Relaxed structures: Fm-3m TaC(100) on P-3m1 Ge2Sb2Te5(0001)

5 cells of TaC(100) on 3 of Ge2Sb2Te5(0001), with [001] along [11-20]; the film is strained by −1.0% and −4.8% in the plane and +0.8% along its normal. The learned potential PET-MAD placed the film on the substrate, for up to three pairs of terminations. DFT then relaxed up to 6 Å on each side of the interface, with the rest of the substrate held and the rest of the film rigid, and the same atoms of each slab alone.

The interface (30 C, 12 Ge, 12 Sb, 30 Ta and 30 Te atoms), relaxed in r2SCAN+rVV10:
114
Lattice="4.2433 0 0 -2.1216 11.0243 0 0 0 60.48" pbc="T T F"
Te 2.125 1.227 7.27
Te 0.003 4.902 7.27
Te 2.125 8.577 7.27
Sb 0.006 0.004 8.976
Sb 2.127 3.679 8.976
Sb 0.006 7.353 8.976
Te 0.002 2.452 10.991
Te 2.124 6.127 10.991
Te 0.002 9.802 10.991
Ge 2.122 1.225 12.651
Ge 0 4.9 12.651
Ge 2.122 8.575 12.651
Te 0 0 14.37
Te 2.122 3.675 14.37
Te 0 7.35 14.37
Ge 0 2.45 16.089
Ge 2.122 6.125 16.089
Ge 0 9.799 16.089
Te 2.122 1.225 17.748
Te 0 4.9 17.748
Te 2.122 8.575 17.748
Sb 0 0 19.777
Sb 2.122 3.675 19.777
Sb 0 7.35 19.777
Te 0 2.45 21.48
Te 2.122 6.125 21.48
Te 0 9.799 21.48
Te 2.122 1.225 24.59
Te 0 4.9 24.59
Te 2.122 8.575 24.59
Sb 0 0 26.293
Sb 2.122 3.675 26.293
Sb 0 7.35 26.293
Te 0 2.45 28.322
Te 2.122 6.125 28.322
Te 0 9.799 28.322
Ge 2.122 1.225 29.981
Ge 0 4.9 29.981
Ge 2.122 8.575 29.981
Te 0 0 31.7
Te 2.122 3.675 31.7
Te 0 7.35 31.7
Ge 0 2.45 33.419
Ge 2.122 6.125 33.419
Ge 0 9.799 33.419
Te -0.005 4.872 35.121
Te 2.126 8.556 35.073
Te 2.119 1.232 35.159
Sb 2.111 3.614 37.026
Sb 4.241 0 37.094
Sb -0.002 7.38 37.161
Te 0.002 2.361 38.817
Te 2.125 6.26 38.92
Te 0.004 9.777 38.854
C 2.12 0.662 41.809
C -0.004 7.255 41.797
C 2.12 9.47 41.795
C -0.003 2.862 41.875
C 2.118 5.034 41.852
Ta 2.118 7.239 41.929
Ta -0.002 9.473 41.916
Ta -0.003 0.668 41.984
Ta 2.119 2.855 42.015
Ta -0.003 5.045 42.011
C -0.003 0.637 44.091
Ta 2.119 0.63 44.139
C 2.119 2.85 44.109
C -0.003 5.063 44.101
Ta -0.003 7.279 44.119
C 2.119 7.264 44.078
C -0.003 9.465 44.078
Ta 2.119 9.452 44.109
Ta -0.003 2.849 44.166
Ta 2.118 5.068 44.157
Ta -0.003 0.645 46.318
Ta 2.119 2.851 46.327
Ta -0.003 5.057 46.323
Ta 2.118 7.261 46.312
Ta -0.003 9.464 46.311
C 2.119 0.645 46.39
C -0.003 2.851 46.403
C 2.119 5.056 46.399
C -0.003 7.262 46.385
C 2.119 9.465 46.383
C -0.004 0.645 48.617
Ta 2.119 0.645 48.617
Ta -0.003 2.85 48.617
C 2.118 2.85 48.617
C -0.004 5.055 48.617
Ta 2.119 5.055 48.617
Ta -0.003 7.26 48.617
C 2.118 7.26 48.617
C -0.004 9.465 48.617
Ta 2.119 9.465 48.617
Ta -0.005 0.648 50.806
Ta 2.117 2.853 50.806
Ta -0.005 5.058 50.806
Ta 2.117 7.262 50.806
Ta -0.005 9.467 50.806
C 2.115 0.647 50.889
C -0.007 2.852 50.889
C 2.115 5.057 50.889
C -0.007 7.262 50.889
C 2.115 9.467 50.889
Ta 2.12 0.652 52.965
Ta -0.001 2.856 52.965
Ta 2.12 5.061 52.965
Ta -0.001 7.266 52.965
Ta 2.12 9.471 52.965
C -0.002 0.65 53.222
C 2.12 2.855 53.222
C -0.002 5.06 53.222
C 2.12 7.265 53.222
C -0.002 9.47 53.222

The strained slab of Fm-3m TaC(100) alone (30 C and 30 Ta atoms), relaxed in r2SCAN+rVV10:
60
Lattice="4.2433 0 0 -2.1216 11.0243 0 0 0 25.6" pbc="T T F"
C 2.113 0.645 7.076
C -0.009 2.85 7.076
C 2.113 5.054 7.076
C -0.009 7.259 7.076
C 2.113 9.464 7.076
Ta -0.009 0.645 7.298
Ta 2.113 2.849 7.298
Ta -0.009 5.054 7.298
Ta 2.113 7.259 7.298
Ta -0.009 9.464 7.298
C -0.009 0.645 9.393
Ta 2.113 0.645 9.45
Ta -0.009 2.849 9.449
C 2.113 2.85 9.393
C -0.009 5.054 9.393
Ta 2.113 5.054 9.449
Ta -0.009 7.259 9.449
C 2.113 7.259 9.393
C -0.009 9.464 9.393
Ta 2.113 9.464 9.45
Ta -0.009 0.645 11.619
Ta 2.112 2.85 11.619
Ta -0.009 5.054 11.619
Ta 2.113 7.259 11.619
Ta -0.009 9.464 11.618
C 2.113 0.645 11.694
C -0.009 2.85 11.694
C 2.113 5.054 11.694
C -0.009 7.259 11.694
C 2.113 9.464 11.694
C -0.01 0.644 13.924
Ta 2.113 0.645 13.923
Ta -0.009 2.849 13.923
C 2.112 2.849 13.924
C -0.01 5.054 13.924
Ta 2.113 5.054 13.923
Ta -0.009 7.259 13.923
C 2.112 7.259 13.924
C -0.01 9.464 13.924
Ta 2.113 9.464 13.923
Ta -0.011 0.647 16.113
Ta 2.111 2.852 16.113
Ta -0.011 5.057 16.113
Ta 2.111 7.262 16.113
Ta -0.011 9.466 16.113
C 2.109 0.647 16.196
C -0.013 2.851 16.196
C 2.109 5.056 16.196
C -0.013 7.261 16.196
C 2.109 9.466 16.196
Ta 2.114 0.651 18.272
Ta -0.007 2.856 18.272
Ta 2.114 5.06 18.272
Ta -0.007 7.265 18.272
Ta 2.114 9.47 18.272
C -0.007 0.649 18.528
C 2.114 2.854 18.528
C -0.008 5.059 18.528
C 2.114 7.264 18.528
C -0.008 9.469 18.528
